Relaxed surfaces of IrZnCu4 (Cmmm)

Miller indices refer to the conventional cell with roughly a = 3.7 Å, b = 10.9 Å, c = 3.7 Å. A slab's termination, or an adsorbate's site, needn't be the most stable one. Unless it was free, the lattice is the bulk crystal's, which may come from another functional.

A (131) slab with C added as an adsorbate (CCu16Ir4Zn4), relaxed in RPBE with the first 12 atoms held:
25
Lattice="5.3055 0 0 1.2917 6.8589 0 0 0 20.8629" pbc="T T F"
Zn 1.343 5.318 5.841
Cu 4.013 0.736 5.913
Cu 1.371 0.731 5.987
Cu 2.707 2.998 5.957
Cu 5.286 2.992 5.952
Ir 3.999 5.329 6.071
Cu 2.699 1.453 8.064
Cu 5.314 1.47 8.052
Ir 1.34 3.791 8.08
Cu 2.643 6.086 8.146
Cu 5.33 6.116 8.142
Zn 3.995 3.785 8.161
Zn 1.373 2.243 10.187
Cu 1.33 6.788 10.204
Cu 4.002 6.813 10.198
Ir 4.027 2.249 10.332
Cu 2.66 4.584 10.295
Cu 5.365 4.558 10.311
Zn 4.029 0.6 12.419
Ir 1.375 0.651 12.386
Cu 4.007 5.265 12.365
Cu 2.735 3.08 12.48
Cu 5.341 3.079 12.485
Cu 1.364 5.272 12.458
C 1.4 2.075 13.473

A (131) slab with C added as an adsorbate (CCu16Ir4Zn4), relaxed in RPBE with the first 12 atoms held:
25
Lattice="5.3055 0 0 1.2917 6.8589 0 0 0 20.8629" pbc="T T F"
Zn 1.343 5.318 5.841
Cu 4.013 0.736 5.913
Cu 1.371 0.731 5.987
Cu 2.707 2.998 5.957
Cu 5.286 2.992 5.952
Ir 3.999 5.329 6.071
Cu 2.699 1.453 8.064
Cu 5.314 1.47 8.052
Ir 1.34 3.791 8.08
Cu 2.643 6.086 8.146
Cu 5.33 6.116 8.142
Zn 3.995 3.785 8.161
Zn 1.351 2.233 10.163
Cu 1.34 6.748 10.233
Cu 3.99 6.769 10.238
Ir 4 2.216 10.262
Cu 2.667 4.546 10.32
Cu 5.36 4.532 10.355
Ir 1.375 0.557 12.43
Zn 4.043 0.643 12.413
Cu 2.64 2.864 12.418
Cu 5.393 2.89 12.425
Cu 4.052 5.05 12.479
Cu 1.346 5.084 12.593
C 2.776 6.04 13.58
